Relaxed structures: WTe2 on HfSSe

In the stack, the two sheets are strained by up to about 3% to share a cell.

The stack (Hf12S12Se12Te26W13), relaxed in r2SCAN+rVV10:
75
Lattice="12.7751 0 0 6.3875 11.0635 0 0 0 24.2509" pbc="T T F"
S 2.129 0.001 6.999
S 8.516 -0.001 6.999
S 5.323 1.843 6.999
S 11.711 1.843 6.999
S 8.517 3.687 6.999
S 14.903 3.689 6.999
S 5.322 5.532 6.999
S 11.71 5.531 6.999
S 8.518 7.376 6.999
S 14.904 7.376 6.999
S 5.324 9.221 6.999
S 11.711 9.22 6.999
Hf 0 0 8.387
Hf 6.388 0 8.385
Hf 3.194 1.844 8.386
Hf 9.582 1.844 8.387
Hf 6.388 3.688 8.386
Hf 12.775 3.687 8.387
Hf 3.194 5.531 8.386
Hf 9.581 5.532 8.386
Hf 6.387 7.376 8.386
Hf 12.775 7.375 8.385
Hf 9.581 9.22 8.386
Hf 15.969 9.22 8.386
Se 4.257 0 9.996
Se 10.647 0 9.997
Se 7.449 1.841 9.991
Se 13.838 1.845 9.997
Se 4.255 3.69 9.988
Se 10.646 3.685 9.995
Se 7.454 5.53 9.986
Se 13.84 5.534 9.996
Se 4.26 7.379 9.99
Se 10.648 7.374 9.996
Se 7.455 9.22 9.994
Se 13.839 9.221 9.998
Te 2.277 0.736 13.65
Te 11.611 1.589 13.649
Te 13.084 7.545 13.648
Te 15.54 10.098 13.65
Te 8.175 2.442 13.655
Te 4.735 3.288 13.658
Te 14.068 4.139 13.651
Te 10.628 4.997 13.652
Te 7.188 5.846 13.66
Te 16.521 6.691 13.656
Te 9.644 8.399 13.651
Te 6.203 9.248 13.652
Te 12.105 10.949 13.65
W 0.31 0.17 15.451
W 9.646 1.021 15.451
W 6.207 1.871 15.453
W 2.767 2.722 15.452
W 12.102 3.574 15.451
W 8.663 4.426 15.453
W 5.223 5.276 15.454
W 14.557 6.127 15.452
W 11.12 6.979 15.452
W 7.68 7.831 15.453
W 17.015 8.68 15.452
W 13.577 9.531 15.452
W 10.137 10.382 15.452
Te 2.275 0.737 17.251
Te 11.611 1.589 17.25
Te 8.172 2.439 17.251
Te 4.732 3.29 17.251
Te 14.068 4.142 17.251
Te 10.628 4.993 17.251
Te 7.189 5.844 17.251
Te 16.525 6.695 17.251
Te 13.085 7.546 17.251
Te 9.646 8.397 17.251
Te 6.206 9.248 17.251
Te 15.542 10.099 17.251
Te 12.102 10.95 17.251
